Relaxed point defects in Hf2NaK3Te6 (C2/m)

Each is one defect in a periodic cell, named by the atoms that it adds and removes. Nearby atoms may have rearranged, and its site needn't be the most stable one. Unless it was free, the lattice is the bulk crystal's, which may come from another functional.

Hf in place of one K atom (Hf9K11Na4Te24, charge +2, atomic moments summing to 0.6 μB), loosely relaxed in r2SCAN+rVV10:
48
Lattice="-6.2784 -6.5324 8.0155 -6.2784 6.5324 8.0155 -8.7889 -6.5324 -8.0152" pbc="T T T"
K -9.998 -6.764 -4.006
K -6.147 -4.627 -4.037
Te -8.968 -4.225 -1.969
Te -12.545 -2.379 -1.965
Te -5.18 -2.209 -1.822
Te -12.661 -10.657 -1.659
Te -12.415 -6.595 -1.633
Hf -7.688 -2.238 -0.19
Hf -11.299 -4.432 -0.104
Hf -11.322 -8.742 0.015
Hf -14.937 -10.877 0.087
Na -15.064 -6.538 0.125
Na -3.786 0.068 0.113
Te -6.638 -0.008 1.37
Te -10.159 -6.484 1.493
Te -13.681 -4.066 1.491
Te -6.231 -4.121 1.469
Te -9.989 -2.355 1.467
Te -13.914 -0.093 1.538
Te -13.637 -8.906 1.744
Te -2.564 -2.365 1.666
K -12.555 -6.359 3.87
K -5.14 1.88 3.944
K -16.26 -4.401 3.996
K -8.813 -4.417 3.999
K -5.197 -2.003 3.964
K -8.802 -0.044 3.984
K -12.463 -2.045 4.079
Hf -16.63 -8.729 4.343
Te -15.1 -6.881 5.927
Te -15.098 -2.358 6.412
Te -7.654 2.343 6.43
Te -7.411 -6.476 6.49
Te -11.313 -4.134 6.54
Te -7.606 -2.361 6.528
Te -10.904 -0.025 6.645
Hf -10.221 2.479 7.771
Na -17.548 -6.512 7.861
Na -13.752 0.034 7.9
Hf -6.557 4.39 8.106
Hf -13.646 -4.01 8.201
Hf -9.82 -2.288 8.283
Te -16.178 -4.221 9.575
Te -12.384 -2.192 9.809
Te -8.474 -4.181 10.048
Te -8.677 -0.408 10.21
K -15.067 -2.02 12.008
K -11.383 0.217 12.045

Hf in place of one Na atom (Hf9K12Na3Te24, charge +3), relaxed in r2SCAN+rVV10:
48
Lattice="-6.2784 -6.5324 8.0155 -6.2784 6.5324 8.0155 -8.7889 -6.5324 -8.0152" pbc="T T T"
K -10.156 -6.529 -4.004
K -6.323 -4.446 -4.029
Te -8.901 -4.216 -1.653
Te -12.672 -10.689 -1.597
Te -12.674 -2.376 -1.595
Te -5.101 -2.353 -1.64
Te -12.572 -6.531 -1.521
Hf -15.064 -10.933 0
Hf -11.209 -8.749 0.001
Na -7.536 -6.531 -0.006
Hf -11.209 -4.312 0.001
Hf -7.536 -2.195 0.002
Na -3.766 -0.003 0.028
Te -13.823 -8.695 1.564
Te -10.232 -6.531 1.583
Te -13.823 -4.373 1.564
Te -6.168 -4.22 1.65
Te -9.968 -2.352 1.639
Te -13.997 -0.002 1.623
Te -6.499 0.003 1.579
K -4.992 -2.041 3.947
K -4.989 2.043 3.947
K -12.503 -6.533 4.049
K -8.743 -4.445 4.029
K -12.603 -2.089 3.986
K -8.844 0 3.964
K -16.357 -8.574 4.065
K -16.354 -4.492 4.065
Te -14.848 -6.533 6.434
Te -7.348 -6.532 6.393
Te -11.379 -4.182 6.375
Te -15.18 -2.313 6.361
Te -11.114 -0.001 6.43
Te -7.524 2.161 6.45
Te -7.523 -2.161 6.45
Na -17.579 -6.529 7.988
Hf -13.814 -4.336 8.013
Hf -10.141 -2.223 8.011
Hf -6.283 -0.001 8.014
Hf -10.14 2.22 8.01
Hf -6.281 4.398 8.016
Te -8.776 -0.002 9.534
Te -8.673 -4.156 9.608
Te -8.675 4.156 9.612
Te -16.245 -4.178 9.654
Te -12.448 -2.312 9.665
K -15.023 -2.086 12.044
K -11.192 -0.002 12.018

Hf in place of one Na atom (Hf9K12Na3Te24, charge +2, atomic moments summing to 0.6 μB), loosely relaxed in r2SCAN+rVV10:
48
Lattice="-6.2784 -6.5324 8.0155 -6.2784 6.5324 8.0155 -8.7889 -6.5324 -8.0152" pbc="T T T"
K -10.143 -6.53 -4.001
K -6.32 -4.452 -4.03
Te -12.67 -10.688 -1.616
Te -12.541 -6.53 -1.555
Te -8.897 -4.225 -1.65
Te -12.672 -2.375 -1.611
Te -5.098 -2.374 -1.644
Hf -11.231 -8.736 0.002
Na -7.535 -6.532 -0.003
Hf -11.229 -4.326 0.003
Hf -7.536 -2.204 0
Na -3.758 -0.004 0.015
Te -13.809 -8.715 1.587
Te -10.238 -6.533 1.602
Te -13.809 -4.347 1.587
Te -6.171 -4.225 1.647
Te -9.972 -2.371 1.642
Te -14.002 -0.002 1.62
Te -6.466 0 1.565
K -5.001 -2.041 3.947
K -8.829 0.001 3.941
K -4.999 2.042 3.946
K -8.747 -4.452 4.027
K -12.6 -2.081 3.988
K -16.349 -8.573 4.067
K -12.519 -6.534 4.072
K -16.347 -4.492 4.066
Te -14.881 -6.533 6.448
Te -7.345 -6.53 6.395
Te -11.375 -4.163 6.372
Te -15.178 -2.307 6.364
Te -7.538 -2.185 6.427
Te -11.109 0 6.412
Te -7.538 2.182 6.427
Na -17.587 -6.528 8
Hf -6.276 -4.383 8.014
Hf -13.813 -4.328 8.014
Hf -10.118 -2.208 8.01
Hf -6.279 0 8.014
Hf -10.117 2.205 8.011
Hf -6.283 4.382 8.015
Te -8.675 -4.157 9.626
Te -8.807 -0.002 9.567
Te -8.677 4.155 9.629
Te -16.25 -4.157 9.658
Te -12.449 -2.307 9.662
K -15.027 -2.08 12.044
K -11.205 -0.001 12.014

One K vacancy (Hf18K26Na9Te54, charge -1), relaxed in r2SCAN+rVV10:
107
Lattice="-2.5116 13.0648 8.0155 5.022 -13.0648 8.0153 13.812 6.5324 -8.0157" pbc="T T T"
K 16.315 0.012 -4.012
K 12.556 2.096 -4
K 8.904 4.56 -4.022
K 12.559 10.968 -4.014
Te 6.193 4.179 -1.655
Te 6.446 0 -1.567
Te 14.002 0.01 -1.587
Te 9.935 2.363 -1.627
Te 13.71 4.18 -1.603
Te 10.397 6.533 -1.64
Te 13.709 8.886 -1.613
Te 9.95 10.701 -1.627
Na 7.617 6.536 -0.053
Hf 7.508 -2.205 0.008
Hf 15.095 -2.21 -0.007
Na 11.299 0.001 0.008
Hf 7.529 2.219 0.007
Hf 15.04 2.211 0.006
Hf 3.774 4.316 -0.01
Hf 11.327 4.352 -0.013
Na 15.063 6.534 0.018
Hf 11.328 8.711 -0.008
Hf 7.553 10.863 0
Na 11.295 13.069 -0.002
Hf 11.271 17.42 0.006
Na 3.681 -0.003 0.051
Te 8.887 -4.18 1.636
Te 16.427 -4.177 1.601
Te 12.676 -2.373 1.641
Te 0.903 0.002 1.636
Te 8.585 -0.001 1.589
Te 16.132 -0.009 1.587
Te 1.37 4.171 1.626
Te 8.904 4.173 1.638
Te 4.857 6.532 1.567
Te 12.365 6.531 1.62
Te 8.903 8.891 1.634
Te 5.136 10.708 1.639
Te 12.659 10.716 1.648
Te 8.589 13.075 1.597
Te 12.65 15.431 1.627
Te 8.893 17.24 1.615
Te 5.106 -2.359 1.65
Te 5.109 2.355 1.652
Te 12.657 2.352 1.654
K 10.063 -6.53 4.004
K 13.935 -4.556 3.987
K 6.267 -4.504 4.013
K 2.387 -1.975 4.027
K 10.055 -2.029 4.001
K 6.26 -0.002 4.009
K 13.819 -0.01 4.011
K 2.399 1.973 4.02
K 10.046 2.013 4.005
K 6.276 4.507 4.003
K 13.815 4.504 4.005
K 2.522 6.523 3.991
K 10.035 6.532 4.01
K 6.287 8.555 4.005
K 13.809 8.566 4.006
K 2.503 11.044 4.011
K 10.037 11.059 4.009
K 6.268 13.077 4.026
Te 7.421 -10.704 6.374
Te 3.666 -8.883 6.36
Te 7.74 -6.53 6.425
Te 3.647 -4.16 6.374
Te 11.215 -4.173 6.365
Te 7.438 -2.353 6.377
Te 3.964 -0.001 6.437
Te 11.499 -0.005 6.433
Te 7.421 2.363 6.375
Te 14.959 2.354 6.36
Te 3.647 4.16 6.368
Te 11.188 4.17 6.367
Te 0.198 6.522 6.42
Te 7.722 6.531 6.433
Te 15.258 6.536 6.393
Te 3.651 8.892 6.376
Te 11.182 8.896 6.367
Te -0.116 10.703 6.382
Te 7.412 10.712 6.384
Hf 4.998 -10.881 8.026
Na 5.023 -6.532 8.007
Hf 8.814 -4.327 8.009
Hf 5.02 -2.213 8.014
Na 8.796 0.015 8.019
Hf 5.014 2.211 8.015
Hf 12.584 2.221 8.012
Hf 1.227 4.31 8.018
Hf 8.798 4.323 8.015
Na 5.01 6.519 8.01
Na 12.566 6.526 7.999
Hf 1.235 8.733 8.016
Hf 8.793 8.745 8.015
Te 6.397 -4.179 9.648
Te 6.09 0.002 9.596
Te 2.311 6.536 9.6
Te 9.851 6.535 9.593
Te 2.633 -2.367 9.663
Te 2.625 2.362 9.663
Te 10.163 2.373 9.661
Te 6.388 4.174 9.654
K 3.775 -4.53 12.021
K 3.778 0.001 12.02
K 7.537 2.027 12.027
K 3.765 4.521 12.025

One Na vacancy (Hf18K27Na8Te54, charge -1), relaxed in r2SCAN+rVV10:
107
Lattice="-2.5116 13.0648 8.0155 5.022 -13.0648 8.0153 13.812 6.5324 -8.0157" pbc="T T T"
K 12.557 2.022 -4.002
K 8.774 4.511 -4
K 12.563 6.525 -4.003
K 12.566 11.052 -4.034
Te 13.998 -0.001 -1.585
Te 9.932 2.358 -1.64
Te 6.156 4.173 -1.637
Te 13.709 4.167 -1.632
Te 10.246 6.53 -1.584
Te 13.704 8.894 -1.644
Te 9.941 10.707 -1.639
Hf 7.532 -2.204 0.001
Hf 15.125 -2.173 0
Na 3.761 0.007 0.002
Na 11.302 0.005 0.006
Hf 7.513 2.221 -0.001
Hf 15.123 2.174 -0.001
Hf 11.32 4.311 -0.002
Hf 3.709 4.36 0.001
Na 7.534 6.524 -0.007
Hf 11.299 8.736 -0.001
Hf 7.513 10.845 -0.007
Na 11.3 13.064 -0.001
Hf 11.299 17.41 0.002
Te 16.191 0.002 1.542
Te 12.346 -6.535 1.597
Te 8.895 -4.173 1.636
Te 16.426 -4.181 1.643
Te 5.126 -2.362 1.644
Te 12.676 -2.358 1.635
Te 1.057 0.001 1.583
Te 8.587 0.002 1.583
Te 5.123 2.367 1.63
Te 12.677 2.358 1.636
Te 1.345 4.202 1.617
Te 8.905 4.171 1.639
Te 4.836 6.536 1.582
Te 12.363 6.536 1.587
Te 8.896 8.887 1.638
Te 5.127 10.699 1.63
Te 12.667 10.707 1.641
Te 8.591 13.062 1.581
Te 12.663 15.422 1.641
Te 8.894 17.235 1.645
K 2.53 -6.532 4.035
K 10.017 -6.531 4.038
K 6.267 -4.519 4.032
K 13.806 -4.51 4.012
K 2.509 -2.029 4.029
K 10.053 -2.021 4
K 6.267 0.006 4.001
K 13.841 -0.001 3.976
K 2.51 2.03 3.985
K 10.06 2.021 3.998
K 6.277 4.512 4
K 13.816 4.516 4.008
K 2.491 6.532 3.978
K 10.05 6.538 4.013
K 6.276 8.556 4.005
K 13.818 8.568 4.035
K 2.504 11.028 3.979
K 10.045 11.042 4.01
K 6.271 13.058 4.001
Te 7.426 -10.71 6.374
Te 3.681 -8.863 6.408
Te 3.676 -4.198 6.398
Te 11.183 -4.175 6.378
Te 7.432 -2.351 6.37
Te 3.963 0 6.43
Te 11.508 0.002 6.418
Te 7.426 2.361 6.369
Te 14.963 2.359 6.373
Te 3.66 4.178 6.374
Te 11.195 4.177 6.379
Te 0.194 6.532 6.43
Te 7.732 6.534 6.431
Te 15.266 6.536 6.439
Te 3.655 8.89 6.374
Te 11.196 8.899 6.383
Te -0.108 10.701 6.373
Te 7.424 10.71 6.377
Te 3.956 13.06 6.427
Te 7.669 -6.533 6.47
Hf 5.024 -10.807 8.021
Hf 8.733 -4.358 8.012
Hf 5.021 -2.256 8.008
Na 1.257 -0.006 8.009
Na 8.788 -0.01 8.006
Hf 5.021 2.187 8.013
Hf 12.563 2.203 8.013
Hf 1.259 4.323 8.013
Hf 8.781 4.328 8.015
Na 5.028 6.53 8.019
Na 12.553 6.542 8.026
Hf 1.251 8.74 8.018
Hf 8.81 8.752 8.019
Te 6.365 -4.2 9.621
Te 6.077 -0.003 9.592
Te 10.15 2.355 9.648
Te 2.316 6.531 9.602
Te 2.616 -2.353 9.653
Te 2.616 2.36 9.658
Te 6.382 4.168 9.658
K 3.781 -4.521 11.993
K 3.766 0 12.023
K 7.529 2.015 12.022
K 3.752 4.52 12.05
